Relaxed structures from a DFT study of interstitial F at the coherent twin boundary on (111) in Al (Fm-3m)

They can include metastable forms, forms that only their symmetry keeps from distorting, and reference structures, such as a clean host or a free molecule. Many lattices were held, and may come from another functional. Learned potentials proposed many of the starting structures, and made any amorphous part.

A periodic cell with the fault and a point defect at one site (192 Al and 1 F atoms), relaxed in r2SCAN:
193
Lattice="8.4618 -4.8854 0 0 9.7708 0 0 0 36.9409" pbc="T T T"
Al 5.64 -3.256 2.273
Al 1.409 -0.812 2.276
Al 4.229 -0.812 2.275
Al 7.051 -0.813 2.273
Al 0 1.63 2.276
Al 2.819 1.63 2.276
Al 5.64 1.63 2.273
Al 8.461 1.63 2.273
Al 1.409 4.072 2.275
Al 4.23 4.073 2.273
Al 7.051 4.073 2.275
Al 2.82 6.516 2.273
Al 7.051 -4.069 4.574
Al 2.819 -1.626 4.574
Al 5.64 -1.627 4.574
Al 1.409 0.816 4.576
Al 4.23 0.816 4.574
Al 7.051 0.816 4.573
Al -0.001 3.258 4.574
Al 2.82 3.258 4.574
Al 5.641 3.259 4.574
Al 1.409 5.701 4.574
Al 4.23 5.701 4.573
Al 0 8.144 4.574
Al 4.231 -2.441 6.869
Al 7.051 -2.441 6.868
Al -0.001 0.002 6.868
Al 2.82 0.002 6.868
Al 5.64 0.001 6.869
Al 1.409 2.444 6.868
Al 4.229 2.444 6.868
Al 7.05 2.445 6.869
Al 0 4.887 6.869
Al 2.819 4.887 6.869
Al 5.64 4.886 6.869
Al 1.409 7.33 6.868
Al 5.641 -3.255 9.185
Al 8.46 -3.255 9.184
Al 1.409 -0.813 9.184
Al 4.23 -0.812 9.184
Al 7.051 -0.813 9.185
Al 2.82 1.631 9.184
Al 5.64 1.63 9.185
Al 1.409 4.072 9.184
Al 4.23 4.073 9.185
Al 7.051 4.073 9.184
Al -0.001 6.516 9.185
Al 2.82 6.516 9.185
Al 8.461 -4.884 11.501
Al 4.23 -2.441 11.5
Al 7.051 -2.441 11.501
Al 2.82 0.001 11.501
Al 5.64 0.002 11.5
Al 1.409 2.445 11.501
Al 4.23 2.444 11.501
Al 7.051 2.445 11.5
Al -0.001 4.887 11.5
Al 2.82 4.887 11.5
Al 5.641 4.887 11.5
Al 1.409 7.33 11.501
Al 7.05 -4.07 13.797
Al 2.821 -1.627 13.797
Al 5.641 -1.627 13.797
Al 1.409 0.816 13.796
Al 4.231 0.815 13.797
Al 7.051 0.816 13.797
Al -0.001 3.259 13.797
Al 2.82 3.259 13.797
Al 5.64 3.258 13.797
Al 8.46 3.258 13.797
Al 1.409 5.702 13.797
Al 4.23 5.701 13.797
Al 5.64 -3.255 16.098
Al 8.46 -3.255 16.097
Al 1.409 -0.814 16.097
Al 4.23 -0.812 16.099
Al 7.05 -0.813 16.098
Al 2.821 1.631 16.097
Al 5.641 1.63 16.098
Al 1.409 4.072 16.099
Al 4.23 4.073 16.098
Al 7.051 4.073 16.099
Al -0.001 6.515 16.098
Al 2.82 6.515 16.098
Al 8.461 -4.884 18.4
Al 4.229 -2.442 18.397
Al 7.052 -2.442 18.392
Al 2.82 0.001 18.4
Al 5.64 0.003 18.397
Al 8.46 0.001 18.397
Al 1.409 2.445 18.4
Al 4.229 2.444 18.392
Al 7.052 2.444 18.397
Al 2.821 4.886 18.397
Al 5.64 4.888 18.397
Al 1.409 7.331 18.392
Al 7.051 -4.069 20.701
Al 2.819 -1.627 20.701
Al 5.652 -1.634 20.686
Al 8.461 -1.628 20.701
Al 1.409 0.816 20.721
Al 4.229 0.817 20.701
Al 7.051 0.816 20.701
Al 2.82 3.258 20.701
Al 5.629 3.252 20.686
Al 1.409 5.715 20.686
Al 4.23 5.701 20.701
Al 0 8.144 20.701
Al 1.409 -0.81 23.025
Al 4.279 -0.841 22.963
Al 7.071 -0.817 23.009
Al 0.002 1.629 23.025
Al 2.817 1.629 23.025
Al 5.627 1.614 23.009
Al 8.454 1.65 23.009
Al 7.002 4.045 22.963
Al 1.409 4.129 22.963
Al 4.21 4.069 23.009
Al 2.827 6.535 23.009
Al 5.654 6.5 23.009
Al 3.026 -0.117 25.237
Al 1.409 2.683 25.237
Al 8.255 4.768 25.237
Al 7.08 -2.458 25.326
Al 5.704 -0.032 25.328
Al 8.458 0.074 25.328
Al 4.2 2.427 25.326
Al 6.99 2.406 25.328
Al 5.577 4.854 25.328
Al 2.823 4.959 25.328
Al 4.291 7.291 25.328
Al 1.409 7.364 25.326
F 1.409 0.816 25.947
Al 2.823 -1.62 27.671
Al 5.652 -1.634 27.67
Al 4.226 0.81 27.671
Al 7.051 0.816 27.669
Al 0.007 3.258 27.671
Al 2.812 3.258 27.671
Al 5.629 3.252 27.67
Al 8.458 3.265 27.671
Al 1.409 5.715 27.67
Al 4.23 5.701 27.669
Al 7.055 5.695 27.671
Al 1.409 0.816 27.951
Al 4.23 -2.439 29.997
Al 7.048 -2.44 30.001
Al 5.639 0 29.997
Al 4.233 2.446 30.001
Al 7.05 2.446 29.997
Al 0.001 4.886 29.997
Al 2.818 4.886 29.997
Al 5.642 4.886 29.997
Al 1.409 7.327 30.001
Al 2.845 -0.013 30.078
Al 1.409 2.473 30.078
Al 8.436 4.873 30.078
Al 8.453 -3.251 32.333
Al 4.244 -0.821 32.328
Al 7.053 -0.811 32.307
Al 2.828 1.635 32.333
Al 5.64 1.628 32.307
Al 8.459 1.631 32.307
Al 1.409 4.089 32.328
Al 4.228 4.074 32.307
Al 7.036 4.065 32.328
Al 2.822 6.517 32.307
Al 5.64 6.513 32.307
Al 1.409 8.949 32.333
Al 2.822 -1.629 34.62
Al 5.646 -1.63 34.62
Al 8.46 -1.624 34.62
Al 1.409 0.816 34.619
Al 4.233 0.815 34.62
Al 7.051 0.816 34.617
Al 2.821 3.262 34.62
Al 5.635 3.256 34.62
Al 8.459 3.256 34.62
Al 1.409 5.707 34.62
Al 4.23 5.701 34.617
Al 7.048 5.701 34.62
Al 8.46 -4.884 36.918
Al 4.231 -2.442 36.919
Al 7.051 -2.441 36.92
Al 2.821 0.001 36.918
Al 5.641 0.001 36.919
Al 8.461 0.003 36.919
Al 1.409 2.445 36.918
Al 4.229 2.444 36.92
Al 7.05 2.444 36.919
Al 2.82 4.888 36.919
Al 5.639 4.887 36.919
Al 1.409 7.331 36.92

A periodic cell with the fault and a point defect at one site (192 Al and 1 F atoms), relaxed in r2SCAN:
193
Lattice="8.4618 -4.8854 0 0 9.7708 0 0 0 36.9409" pbc="T T T"
Al 8.438 -3.245 2.172
Al 4.236 -0.819 2.237
Al 7.055 -0.818 2.24
Al 2.843 1.64 2.172
Al 5.637 1.624 2.24
Al 8.461 1.631 2.24
Al 1.41 4.076 2.237
Al 4.226 4.068 2.24
Al 7.045 4.066 2.237
Al 2.82 6.517 2.24
Al 5.644 6.51 2.24
Al 1.41 8.928 2.172
Al 1.41 0.813 4.283
Al 2.828 -1.62 4.559
Al 5.658 -1.64 4.555
Al 4.226 0.801 4.559
Al 7.051 0.813 4.553
Al 5.624 3.246 4.555
Al 0.012 3.257 4.559
Al 2.807 3.257 4.559
Al 8.453 3.265 4.559
Al 1.41 5.718 4.555
Al 4.23 5.698 4.553
Al 7.055 5.686 4.559
F 1.41 0.813 6.262
Al 7.081 -2.462 6.879
Al 5.708 -0.036 6.878
Al 8.457 0.074 6.878
Al 4.2 2.424 6.879
Al 6.988 2.4 6.878
Al 5.574 4.85 6.878
Al 2.824 4.959 6.878
Al 4.294 7.286 6.878
Al 1.41 7.362 6.879
Al 3.031 -0.123 6.973
Al 1.41 2.684 6.973
Al 8.251 4.762 6.973
Al 1.41 -0.81 9.196
Al 7.072 -0.819 9.222
Al 0.004 1.624 9.196
Al 2.815 1.624 9.196
Al 5.628 1.611 9.222
Al 8.453 1.646 9.222
Al 4.21 4.067 9.222
Al 2.828 6.532 9.222
Al 5.654 6.496 9.222
Al 4.278 -0.843 9.263
Al 7.003 4.042 9.263
Al 1.41 4.125 9.263
Al 7.054 -2.446 11.541
Al 2.821 -0.002 11.529
Al 1.41 2.442 11.529
Al 4.227 2.439 11.541
Al 8.461 4.884 11.529
Al 1.41 7.33 11.541
Al 5.647 0 11.554
Al 8.456 0.003 11.554
Al 7.049 2.434 11.554
Al 2.825 4.889 11.554
Al 5.634 4.886 11.554
Al 4.232 7.32 11.554
Al 2.82 -1.629 13.839
Al 5.643 -1.632 13.842
Al 1.41 0.813 13.838
Al 4.229 0.812 13.839
Al 7.051 0.813 13.85
Al 0.001 3.255 13.839
Al 2.819 3.255 13.839
Al 5.638 3.254 13.842
Al 1.41 5.701 13.842
Al 4.23 5.698 13.85
Al 7.052 5.697 13.839
Al -0.001 8.142 13.839
Al 8.461 -3.258 16.143
Al 4.23 -0.816 16.142
Al 7.053 -0.817 16.144
Al 2.82 1.627 16.143
Al 5.639 1.626 16.144
Al 1.41 4.07 16.142
Al 4.229 4.069 16.144
Al 7.051 4.07 16.142
Al -0.001 6.514 16.144
Al 2.82 6.514 16.144
Al 5.642 6.511 16.144
Al 1.41 8.955 16.143
Al 7.051 -2.444 18.442
Al 2.821 -0.002 18.44
Al 5.641 -0.002 18.441
Al 1.41 2.442 18.44
Al 4.231 2.441 18.442
Al 7.051 2.441 18.441
Al -0.001 4.884 18.441
Al 2.82 4.884 18.441
Al 5.64 4.884 18.441
Al 8.461 4.883 18.44
Al 1.41 7.326 18.442
Al 4.23 7.326 18.441
Al 5.64 -1.63 20.739
Al 1.41 0.813 20.735
Al 4.23 0.812 20.738
Al 7.051 0.813 20.739
Al 0 3.255 20.738
Al 2.82 3.255 20.738
Al 5.641 3.256 20.739
Al 1.41 5.698 20.739
Al 4.23 5.698 20.739
Al 7.051 5.698 20.738
Al -0.001 8.141 20.738
Al 2.82 8.141 20.738
Al 4.229 -0.815 23.037
Al 7.051 -0.816 23.038
Al 0 1.627 23.038
Al 2.819 1.627 23.038
Al 5.64 1.627 23.038
Al 1.41 4.068 23.037
Al 4.23 4.069 23.038
Al 7.052 4.07 23.037
Al 0 6.512 23.038
Al 2.82 6.512 23.038
Al 5.641 6.513 23.038
Al 1.41 8.956 23.038
Al 7.051 -2.444 25.333
Al 2.82 -0.002 25.333
Al 5.64 -0.002 25.333
Al 1.41 2.441 25.333
Al 4.23 2.441 25.333
Al 7.051 2.441 25.333
Al 0 4.884 25.333
Al 2.82 4.884 25.333
Al 5.641 4.884 25.333
Al 1.41 7.327 25.333
Al 4.23 7.327 25.333
Al -0.001 9.769 25.333
Al 5.641 -1.63 27.648
Al 1.41 0.813 27.645
Al 4.231 0.813 27.648
Al 7.051 0.813 27.65
Al -0.001 3.256 27.648
Al 2.82 3.256 27.648
Al 5.64 3.255 27.648
Al 1.41 5.698 27.648
Al 4.23 5.698 27.65
Al 7.051 5.698 27.648
Al -0.001 8.14 27.648
Al 2.82 8.14 27.648
Al 7.051 -2.445 29.965
Al 2.82 -0.001 29.962
Al 5.64 -0.001 29.966
Al 1.41 2.441 29.962
Al 4.23 2.441 29.965
Al 7.051 2.441 29.966
Al 0 4.883 29.966
Al 2.82 4.883 29.966
Al 5.641 4.884 29.966
Al 1.41 7.327 29.965
Al 4.23 7.327 29.966
Al 0 9.77 29.962
Al 8.46 -3.258 32.262
Al 4.229 -0.815 32.26
Al 7.05 -0.815 32.261
Al 2.821 1.627 32.262
Al 5.642 1.627 32.261
Al 1.41 4.068 32.26
Al 4.231 4.07 32.261
Al 7.052 4.07 32.26
Al -0.001 6.511 32.261
Al 2.82 6.511 32.261
Al 5.64 6.513 32.261
Al 1.41 8.954 32.262
Al 5.636 -1.627 34.562
Al 8.459 -1.628 34.562
Al 1.41 0.813 34.563
Al 4.233 0.813 34.562
Al 7.051 0.813 34.563
Al 2.822 3.257 34.562
Al 5.645 3.258 34.562
Al 8.46 3.253 34.562
Al 1.41 5.692 34.562
Al 4.23 5.698 34.563
Al 7.048 5.699 34.562
Al 2.821 8.138 34.562
Al 2.827 -0.006 36.849
Al 1.41 2.449 36.849
Al 8.454 4.88 36.849
Al 7.039 -2.437 36.852
Al 5.64 0.001 36.871
Al 8.459 -0.003 36.871
Al 4.242 2.448 36.852
Al 7.053 2.44 36.871
Al 2.822 4.882 36.871
Al 5.641 4.886 36.871
Al 1.41 7.313 36.852
Al 4.228 7.326 36.871

A periodic cell with the fault and a point defect at one site (192 Al and 1 F atoms), relaxed in r2SCAN:
193
Lattice="8.4618 -4.8854 0 0 9.7708 0 0 0 36.9409" pbc="T T T"
Al 4.229 -0.815 2.23
Al 7.051 -0.818 2.23
Al 0 1.635 2.213
Al 2.833 1.633 2.214
Al 5.643 1.627 2.23
Al 1.411 4.067 2.23
Al 4.232 4.071 2.23
Al 7.044 4.065 2.213
Al 0 6.498 2.214
Al 2.818 6.512 2.23
Al 5.629 6.519 2.214
Al 1.418 8.95 2.213
Al 5.638 -1.63 4.538
Al 1.433 0.825 4.477
Al 4.233 0.814 4.538
Al 7.052 0.809 4.538
Al 0 3.251 4.544
Al 2.823 3.256 4.538
Al 5.644 3.257 4.544
Al 1.409 5.695 4.538
Al 4.229 5.7 4.538
Al 7.028 5.711 4.477
Al 0 8.114 4.477
Al 2.817 8.142 4.544
Al 0 9.769 6.596
Al 5.641 -0.002 6.84
Al 4.223 2.436 6.848
Al 0 4.893 6.848
Al 2.821 4.883 6.84
Al 4.239 7.321 6.848
Al 7.058 -2.459 6.851
Al 2.804 -0.001 6.851
Al 1.403 2.426 6.851
Al 7.061 2.454 6.851
Al 5.657 4.885 6.851
Al 1.401 7.339 6.851
Al 4.315 -0.856 9.191
Al 7.044 -0.723 9.191
Al 2.807 1.619 9.191
Al 5.564 1.573 9.191
Al 0 1.931 9.191
Al 6.787 3.917 9.191
Al 4.146 4.029 9.191
Al 1.418 4.162 9.191
Al 0 6.527 9.191
Al 2.897 6.459 9.191
Al 5.654 6.504 9.191
Al 1.674 8.802 9.191
F 0 9.769 9.191
Al 7.058 -2.459 11.531
Al 2.804 -0.001 11.531
Al 5.641 -0.002 11.542
Al 1.403 2.426 11.531
Al 4.223 2.436 11.534
Al 7.061 2.454 11.531
Al 0 4.893 11.534
Al 2.821 4.883 11.542
Al 5.657 4.885 11.531
Al 1.401 7.339 11.531
Al 4.239 7.321 11.534
Al 0 9.769 11.786
Al 5.638 -1.63 13.844
Al 4.233 0.814 13.844
Al 7.052 0.809 13.844
Al 0 3.251 13.838
Al 2.823 3.256 13.844
Al 5.644 3.257 13.838
Al 1.409 5.695 13.844
Al 4.229 5.7 13.844
Al 2.817 8.142 13.838
Al 1.433 0.825 13.905
Al 7.028 5.711 13.905
Al 0 8.114 13.905
Al 4.229 -0.815 16.152
Al 7.051 -0.818 16.152
Al 0 1.635 16.169
Al 2.833 1.633 16.168
Al 5.643 1.627 16.152
Al 1.411 4.067 16.152
Al 4.232 4.071 16.152
Al 7.044 4.065 16.169
Al 0 6.498 16.168
Al 2.818 6.512 16.152
Al 5.629 6.519 16.168
Al 1.418 8.95 16.169
Al 7.049 -2.444 18.46
Al 2.823 -0.001 18.46
Al 5.641 -0.002 18.454
Al 1.412 2.442 18.46
Al 4.235 2.443 18.459
Al 7.051 2.438 18.46
Al 0 4.878 18.459
Al 2.821 4.883 18.454
Al 5.639 4.884 18.46
Al 1.41 7.324 18.46
Al 4.226 7.329 18.459
Al 0 9.769 18.461
Al 5.641 -1.629 20.754
Al 1.411 0.813 20.757
Al 4.232 0.812 20.754
Al 7.05 0.811 20.754
Al 0 3.255 20.757
Al 2.821 3.256 20.754
Al 5.641 3.255 20.757
Al 1.411 5.697 20.754
Al 4.23 5.697 20.754
Al 7.05 5.698 20.757
Al 0 8.139 20.757
Al 2.821 8.14 20.757
Al 4.231 -0.817 23.054
Al 7.052 -0.816 23.054
Al 0 1.626 23.054
Al 2.82 1.626 23.053
Al 5.641 1.627 23.054
Al 1.41 4.069 23.054
Al 4.231 4.069 23.054
Al 7.052 4.069 23.054
Al 0 6.512 23.053
Al 2.821 6.512 23.054
Al 5.642 6.512 23.053
Al 1.41 8.955 23.054
Al 7.051 -2.445 25.347
Al 2.821 -0.002 25.347
Al 5.641 -0.002 25.346
Al 1.41 2.441 25.347
Al 4.231 2.441 25.348
Al 7.051 2.441 25.347
Al 0 4.883 25.348
Al 2.821 4.883 25.346
Al 5.641 4.883 25.347
Al 1.41 7.326 25.347
Al 4.23 7.326 25.348
Al 0 9.769 25.348
Al 5.64 -1.631 27.661
Al 1.411 0.813 27.661
Al 4.231 0.813 27.661
Al 7.052 0.812 27.661
Al 0 3.255 27.661
Al 2.821 3.254 27.661
Al 5.641 3.255 27.661
Al 1.409 5.697 27.661
Al 4.231 5.699 27.661
Al 7.05 5.698 27.661
Al 0 8.139 27.661
Al 2.821 8.14 27.661
Al 7.051 -2.445 29.976
Al 2.821 -0.002 29.976
Al 5.641 -0.002 29.977
Al 1.41 2.441 29.976
Al 4.231 2.441 29.975
Al 7.051 2.441 29.976
Al 0 4.883 29.975
Al 2.821 4.883 29.977
Al 5.641 4.883 29.976
Al 1.41 7.326 29.976
Al 4.23 7.326 29.975
Al 0 9.769 29.974
Al 4.231 -0.817 32.269
Al 7.052 -0.816 32.269
Al 0 1.626 32.269
Al 2.82 1.626 32.269
Al 5.641 1.627 32.269
Al 1.41 4.069 32.269
Al 4.231 4.069 32.269
Al 7.052 4.069 32.269
Al 0 6.512 32.269
Al 2.821 6.512 32.269
Al 5.642 6.512 32.269
Al 1.41 8.955 32.269
Al 5.641 -1.629 34.569
Al 1.411 0.813 34.566
Al 4.232 0.812 34.569
Al 7.05 0.811 34.569
Al 0 3.255 34.566
Al 2.821 3.256 34.569
Al 5.641 3.255 34.566
Al 1.411 5.697 34.569
Al 4.23 5.697 34.569
Al 7.05 5.698 34.566
Al 0 8.139 34.566
Al 2.821 8.14 34.566
Al 7.049 -2.444 36.862
Al 2.823 -0.001 36.862
Al 5.641 -0.002 36.869
Al 1.412 2.442 36.862
Al 4.235 2.443 36.864
Al 7.051 2.438 36.862
Al 0 4.878 36.864
Al 2.821 4.883 36.869
Al 5.639 4.884 36.862
Al 1.41 7.324 36.862
Al 4.226 7.329 36.864
Al 0 9.769 36.862

A periodic cell with the fault and a point defect at one site (192 Al and 1 F atoms), relaxed in r2SCAN:
193
Lattice="8.4618 -4.8854 0 0 9.7708 0 0 0 36.9409" pbc="T T T"
Al 5.641 -3.255 2.266
Al 1.409 -0.813 2.267
Al 4.231 -0.813 2.267
Al 7.05 -0.814 2.266
Al 0 1.629 2.266
Al 2.82 1.63 2.267
Al 5.64 1.629 2.266
Al 8.461 1.631 2.266
Al 1.41 4.072 2.266
Al 4.229 4.072 2.266
Al 7.051 4.072 2.266
Al 2.82 6.516 2.266
Al 7.051 -4.07 4.566
Al 2.82 -1.627 4.566
Al 5.641 -1.627 4.567
Al 1.41 0.815 4.566
Al 4.23 0.815 4.566
Al 7.05 0.816 4.566
Al -0.001 3.258 4.566
Al 2.82 3.258 4.567
Al 5.64 3.258 4.566
Al 8.461 3.258 4.567
Al 1.41 5.701 4.566
Al 4.23 5.701 4.566
Al 4.23 -2.441 6.862
Al 7.051 -2.441 6.862
Al 0 0.001 6.862
Al 2.82 0.001 6.861
Al 5.64 0.001 6.862
Al 1.41 2.443 6.862
Al 4.23 2.443 6.862
Al 7.051 2.444 6.862
Al -0.001 4.887 6.862
Al 2.82 4.887 6.862
Al 5.64 4.887 6.862
Al 1.41 7.33 6.862
Al 5.64 -3.255 9.177
Al 1.409 -0.813 9.178
Al 4.231 -0.813 9.178
Al 7.05 -0.813 9.177
Al -0.001 1.63 9.178
Al 2.82 1.63 9.178
Al 5.64 1.63 9.178
Al 1.41 4.072 9.177
Al 4.23 4.072 9.177
Al 7.051 4.073 9.177
Al 0 6.515 9.177
Al 2.82 6.515 9.178
Al 8.461 -4.885 11.494
Al 4.231 -2.442 11.494
Al 7.051 -2.442 11.493
Al 2.82 0.001 11.492
Al 5.641 0.001 11.494
Al 1.41 2.445 11.494
Al 4.23 2.445 11.494
Al 7.05 2.444 11.493
Al -0.001 4.887 11.493
Al 2.82 4.887 11.493
Al 5.64 4.887 11.493
Al 1.409 7.329 11.494
Al 7.05 -4.07 13.789
Al 2.82 -1.628 13.789
Al 5.639 -1.627 13.79
Al 8.46 -1.627 13.789
Al 1.409 0.816 13.789
Al 4.231 0.816 13.789
Al 7.051 0.816 13.789
Al 2.82 3.257 13.79
Al 5.641 3.259 13.789
Al 1.41 5.7 13.789
Al 4.23 5.7 13.789
Al 0 8.144 13.79
Al 5.64 -3.256 16.091
Al 1.409 -0.813 16.095
Al 4.231 -0.813 16.095
Al 7.051 -0.812 16.091
Al 0 1.629 16.087
Al 2.82 1.63 16.095
Al 5.639 1.629 16.087
Al 1.409 4.072 16.091
Al 4.231 4.072 16.091
Al 7.051 4.073 16.091
Al 0 6.515 16.091
Al 2.82 6.516 16.087
Al 4.23 -2.441 18.392
Al 7.063 -2.449 18.379
Al 0 0.001 18.392
Al 2.82 0.001 18.413
Al 5.64 0.001 18.392
Al 1.41 2.444 18.392
Al 4.23 2.444 18.392
Al 7.038 2.437 18.379
Al -0.001 4.887 18.393
Al 2.82 4.901 18.379
Al 5.64 4.887 18.393
Al 1.409 7.33 18.392
Al 5.686 -1.653 20.656
Al 2.82 -1.629 20.715
Al 1.408 0.816 20.715
Al 4.231 0.816 20.715
Al 7.04 0.802 20.697
Al 8.416 3.232 20.656
Al 0.016 3.256 20.697
Al 2.82 3.31 20.656
Al 5.623 3.256 20.697
Al 1.403 5.717 20.697
Al 4.237 5.717 20.697
Al 7.061 5.687 20.697
Al 4.441 -0.934 22.939
Al 2.82 1.873 22.939
Al 1.199 8.836 22.939
Al 7.116 -0.845 23.024
Al 0.027 1.614 23.02
Al 5.613 1.614 23.02
Al 8.401 1.59 23.024
Al 6.986 4.04 23.024
Al 1.405 4.145 23.024
Al 4.235 4.145 23.024
Al 2.82 6.547 23.02
Al 5.701 6.475 23.024
F 2.82 0.001 23.595
Al 7.069 -2.452 25.345
Al 4.237 -2.43 25.342
Al 5.634 -0.01 25.342
Al 1.423 2.444 25.342
Al 4.217 2.444 25.342
Al 7.033 2.434 25.345
Al -0.001 4.887 25.348
Al 2.82 4.907 25.345
Al 5.64 4.887 25.348
Al 1.403 7.341 25.342
Al 0.006 9.761 25.342
Al 2.82 0.001 25.623
Al 5.646 -1.63 27.678
Al 1.386 0.829 27.749
Al 4.254 0.829 27.749
Al 7.05 0.813 27.675
Al 0.002 3.259 27.675
Al 2.82 3.264 27.678
Al 5.638 3.259 27.675
Al 8.456 3.255 27.678
Al 1.408 5.703 27.675
Al 4.232 5.703 27.675
Al 7.052 5.698 27.675
Al 2.82 8.116 27.749
Al 4.24 -2.447 30.021
Al 7.056 -2.444 30.002
Al 2.82 0.001 30.038
Al 5.65 -0.005 30.021
Al 7.046 2.441 30.002
Al 1.41 2.456 30.021
Al 4.23 2.456 30.021
Al -0.001 4.887 30.002
Al 2.82 4.892 30.002
Al 5.64 4.887 30.002
Al 8.451 4.881 30.021
Al 1.399 7.324 30.021
Al 5.643 -3.257 32.309
Al 4.235 -0.816 32.313
Al 7.053 -0.815 32.309
Al 0 1.629 32.308
Al 2.82 1.635 32.313
Al 5.64 1.629 32.308
Al 8.458 1.628 32.309
Al 1.41 4.076 32.309
Al 4.23 4.076 32.309
Al 7.048 4.071 32.309
Al 2.82 6.516 32.308
Al 1.405 8.955 32.313
Al 7.051 -4.071 34.612
Al 2.82 -1.628 34.611
Al 5.641 -1.628 34.613
Al 1.409 0.816 34.611
Al 4.231 0.816 34.611
Al 7.05 0.814 34.612
Al 0 3.258 34.612
Al 2.82 3.259 34.613
Al 5.639 3.258 34.612
Al 8.46 3.258 34.613
Al 1.409 5.702 34.612
Al 4.231 5.702 34.612
Al 4.23 -2.441 36.91
Al 7.051 -2.441 36.91
Al 0 0.002 36.91
Al 2.82 0.001 36.912
Al 5.64 0.002 36.91
Al 1.41 2.443 36.91
Al 4.23 2.443 36.91
Al 7.051 2.444 36.91
Al -0.001 4.887 36.908
Al 2.82 4.887 36.91
Al 5.64 4.887 36.908
Al 1.41 7.33 36.91
